Relaxed structures: R-3m AgScO2(0001) on C2/m BaBiO3(20-1)

8 cells of AgScO2(0001) on 2 of BaBiO3(20-1), with [1-210] along [1-12]; the film is strained by −3.7% and −4.2% in the plane and +1.8% along its normal. The learned potential PET-MAD placed the film on the substrate, for up to three pairs of terminations. DFT then relaxed up to 6 Å on each side of the interface, with the rest of the substrate held and the rest of the film rigid, and the same atoms of each slab alone.

The strained slab of R-3m AgScO2(0001) alone (24 Ag, 48 O and 24 Sc atoms), relaxed in r2SCAN+rVV10:
96
Lattice="-3.0665 5.3369 0 -9.1996 -5.3369 0 0 0 32" pbc="T T F"
Ag -9.165 -4.784 7.085
Ag -9.165 0.553 7.085
Ag -6.098 0.553 7.085
Ag -3.031 0.553 7.085
O -10.698 -0.451 8.561
O -7.631 -0.451 8.561
O -4.564 -0.451 8.561
O -1.498 -0.451 8.561
O -9.164 -3.182 8.659
O -6.098 -3.182 8.659
O -6.098 2.155 8.659
O -3.031 2.155 8.659
Sc -9.164 -1.391 9.613
Sc -6.098 -1.391 9.613
Sc -3.031 -1.391 9.613
Sc -3.031 3.946 9.613
Sc -7.631 -4.026 9.792
Sc -7.631 1.311 9.792
Sc -4.564 1.311 9.792
Sc -1.498 1.311 9.792
O -9.164 -4.979 10.788
O -10.697 -2.225 10.766
O -7.631 -2.225 10.766
O -4.564 -2.225 10.766
O -9.164 0.358 10.788
O -6.098 0.358 10.788
O -3.031 0.358 10.788
O -4.564 3.112 10.766
Ag -9.164 -4.932 12.85
Ag -10.698 -2.263 12.85
Ag -7.631 -2.263 12.85
Ag -4.564 -2.263 12.85
Ag -9.164 0.405 12.85
Ag -6.098 0.405 12.85
Ag -3.031 0.405 12.85
Ag -4.564 3.074 12.85
O -9.165 -4.929 14.923
O -10.699 -2.26 14.923
O -7.632 -2.26 14.923
O -4.566 -2.26 14.923
O -9.165 0.408 14.923
O -6.099 0.408 14.923
O -3.032 0.408 14.923
O -4.566 3.077 14.923
Sc -9.165 -3.152 16.001
Sc -6.099 -3.152 16.001
Sc -10.699 -0.484 16.001
Sc -7.632 -0.484 16.001
Sc -4.566 -0.483 16.001
Sc -1.499 -0.483 16.001
Sc -6.099 2.185 16.001
Sc -3.032 2.185 16.001
O -7.632 -4.043 17.08
O -9.165 -1.375 17.08
O -6.099 -1.375 17.08
O -3.033 -1.375 17.08
O -7.632 1.294 17.08
O -4.566 1.294 17.08
O -1.499 1.294 17.08
O -3.033 3.962 17.08
Ag -7.631 -4.042 19.154
Ag -9.164 -1.374 19.154
Ag -6.098 -1.374 19.154
Ag -3.031 -1.374 19.154
Ag -7.631 1.295 19.154
Ag -4.564 1.295 19.154
Ag -1.498 1.295 19.154
Ag -3.031 3.963 19.154
O -7.635 -4.064 21.221
O -9.168 -1.331 21.205
O -6.102 -1.331 21.205
O -3.035 -1.331 21.205
O -7.635 1.273 21.221
O -4.568 1.272 21.221
O -1.502 1.272 21.221
O -3.035 4.005 21.205
Sc -10.701 -2.271 22.225
Sc -7.634 -2.271 22.225
Sc -4.568 -2.27 22.225
Sc -4.568 3.066 22.225
Sc -9.168 -4.909 22.36
Sc -9.168 0.428 22.36
Sc -6.101 0.428 22.36
Sc -3.035 0.428 22.36
O -9.169 -3.128 23.331
O -6.102 -3.128 23.331
O -6.102 2.209 23.331
O -3.036 2.209 23.331
O -10.701 -0.501 23.402
O -7.635 -0.501 23.402
O -4.568 -0.501 23.402
O -1.502 -0.501 23.402
Ag -9.166 -1.493 24.891
Ag -6.099 -1.493 24.891
Ag -3.033 -1.493 24.891
Ag -3.033 3.844 24.891

The interface (24 Ag, 20 Ba, 20 Bi, 108 O and 24 Sc atoms), relaxed in r2SCAN+rVV10:
196
Lattice="-3.0665 5.3369 0 -9.1996 -5.3369 0 0 0 57.6" pbc="T T F"
Bi -6.243 0.306 7.043
O -6.876 2.169 7.52
Ba -2.601 2.144 8.136
O -9.094 -3.114 8.235
Ba -6.437 -3.468 8.34
O -1.592 -0.325 8.31
O -4.594 0.256 8.273
O -10.558 -0.5 8.498
O -7.376 -0.624 8.575
Bi -3.104 -1.393 9.163
Bi -9.133 -1.533 9.501
Ba -9.283 -5.152 10.413
O -4.816 -2.753 10.493
O -4.525 2.722 10.503
O -10.708 -2.662 10.553
O -7.795 -2.733 10.684
Ba -6.05 0.415 10.71
O -9.14 -0.017 11.024
O -3.101 0.107 11.01
Bi -6.154 -3.306 11.933
Bi -3.064 2.042 11.882
O -6.133 -1.366 12.731
O -3.067 3.971 12.731
Ba -9.2 -1.59 13.177
Ba -3.066 -1.59 13.177
O -7.62 -3.905 13.295
O -7.713 1.432 13.295
O -4.554 1.432 13.295
O -1.58 1.432 13.295
Bi -9.2 -5.134 14.404
Bi -6.133 0.203 14.404
O -10.687 -1.026 15.514
O -7.713 -1.026 15.514
O -4.554 -1.026 15.514
O -4.646 4.311 15.514
Ba -6.133 -3.341 15.632
Ba -3.067 1.995 15.632
O -9.2 -3.566 16.078
O -6.133 1.771 16.078
Bi -9.2 -1.61 16.916
Bi -3.067 -1.61 16.916
O -9.2 0.346 17.755
O -3.067 0.346 17.755
Ba -9.2 -5.215 18.201
Ba -6.133 0.121 18.201
O -10.687 -2.194 18.319
O -7.713 -2.194 18.319
O -4.554 -2.194 18.319
O -4.646 3.143 18.319
Bi -6.133 -3.423 19.428
Bi -3.067 1.914 19.428
O -10.779 0.685 20.538
O -7.62 0.685 20.538
O -4.646 0.685 20.538
O -1.487 0.685 20.538
Ba -9.2 -1.63 20.656
Ba -3.067 -1.63 20.656
O -6.133 -1.854 21.102
O -3.067 3.483 21.102
Bi -9.2 -5.235 21.941
Bi -6.133 0.101 21.941
O -9.2 -3.28 22.779
O -6.133 2.057 22.779
Ba -6.133 -3.504 23.225
Ba -3.067 1.833 23.225
O -10.779 -0.483 23.343
O -7.62 -0.483 23.343
O -4.646 -0.482 23.343
O -1.487 -0.482 23.343
Bi -9.2 -1.711 24.453
Bi -3.067 -1.711 24.453
O -7.62 -2.94 25.562
O -7.713 2.397 25.562
O -4.554 2.397 25.562
O -1.58 2.397 25.562
Ba -9.2 -5.256 25.68
Ba -6.133 0.081 25.68
O -9.2 -0.143 26.126
O -3.067 -0.143 26.126
Bi -3.057 1.792 26.935
Bi -6.139 -3.541 26.976
O -6.157 -1.559 27.835
O -3.08 3.819 27.853
O -1.45 1.212 28.247
O -7.698 -4.207 28.311
Ba -6.186 3.461 28.285
Ba -9.178 -1.763 28.353
O -7.785 1.194 28.392
O -4.448 1.203 28.354
Bi -0.039 0.024 29.379
Bi -6.121 -0.099 29.548
O -10.853 -1.139 30.337
O -1.635 -0.945 30.327
O -7.678 -1.256 30.426
O -4.649 -1.437 30.585
Ba -2.979 1.942 30.558
O -9.176 -3.723 30.682
Ba -6.362 -3.55 30.821
O -5.755 1.92 31.056
Bi -3.008 -1.579 32.061
Ag -10.673 -0.982 32.421
Ag -7.821 -0.894 32.445
Ag -9.719 -4.349 32.626
Ag -5.383 0.526 32.585
O -6.074 -2.712 34.223
O -6.072 2.644 34.165
O -2.999 2.61 34.23
O -9.149 -2.691 34.277
O -10.645 -0.085 34.295
O -7.611 -0.094 34.318
O -4.493 -0.137 34.319
O -1.497 -0.07 34.251
Sc -7.596 -3.608 35.273
Sc -7.623 1.725 35.263
Sc -4.512 1.723 35.293
Sc -1.48 1.735 35.342
Sc -3.015 4.368 35.327
Sc -6.061 -0.987 35.401
Sc -2.986 -0.95 35.447
Sc -9.142 -0.963 35.46
O -9.136 -4.518 36.414
O -4.518 -1.882 36.438
O -6.067 0.848 36.399
O -3.016 0.839 36.435
O -9.13 0.855 36.425
O -4.524 3.462 36.427
O -10.702 -1.851 36.45
O -7.593 -1.878 36.45
Ag -9.136 -4.516 38.5
Ag -10.669 -1.847 38.5
Ag -7.603 -1.847 38.5
Ag -4.536 -1.847 38.5
Ag -9.136 0.821 38.5
Ag -6.069 0.821 38.5
Ag -3.003 0.821 38.5
Ag -4.536 3.49 38.5
O -9.137 -4.513 40.574
O -10.67 -1.844 40.574
O -7.604 -1.844 40.574
O -4.537 -1.844 40.574
O -9.137 0.824 40.574
O -6.07 0.824 40.574
O -3.004 0.824 40.574
O -4.537 3.493 40.574
Sc -9.137 -2.736 41.652
Sc -6.07 -2.736 41.652
Sc -10.67 -0.067 41.652
Sc -7.604 -0.067 41.652
Sc -4.537 -0.067 41.652
Sc -1.47 -0.067 41.652
Sc -6.07 2.601 41.652
Sc -3.004 2.601 41.652
O -7.604 -3.627 42.73
O -9.137 -0.959 42.73
O -6.071 -0.959 42.73
O -3.004 -0.959 42.73
O -7.604 1.71 42.73
O -4.537 1.71 42.73
O -1.471 1.71 42.73
O -3.004 4.378 42.73
Ag -7.603 -3.626 44.804
Ag -9.136 -0.958 44.804
Ag -6.069 -0.958 44.804
Ag -3.003 -0.958 44.804
Ag -7.603 1.711 44.804
Ag -4.536 1.711 44.804
Ag -1.47 1.711 44.804
Ag -3.003 4.379 44.804
O -7.606 -3.584 46.855
O -9.14 -0.98 46.871
O -6.073 -0.98 46.871
O -3.007 -0.98 46.871
O -7.606 1.753 46.855
O -4.54 1.753 46.855
O -1.473 1.753 46.855
O -3.007 4.357 46.871
Sc -9.139 -4.523 47.876
Sc -9.139 0.814 47.876
Sc -6.073 0.814 47.876
Sc -3.006 0.814 47.876
Sc -10.673 -1.825 48.01
Sc -7.606 -1.825 48.01
Sc -4.54 -1.825 48.01
Sc -4.54 3.512 48.01
O -10.673 -0.043 48.981
O -7.607 -0.043 48.981
O -4.54 -0.043 48.981
O -1.474 -0.043 48.981
O -9.139 -2.753 49.053
O -6.073 -2.753 49.053
O -6.073 2.584 49.053
O -3.006 2.584 49.053
Ag -7.604 -3.746 50.541
Ag -7.604 1.591 50.541
Ag -4.537 1.591 50.541
Ag -1.471 1.591 50.541
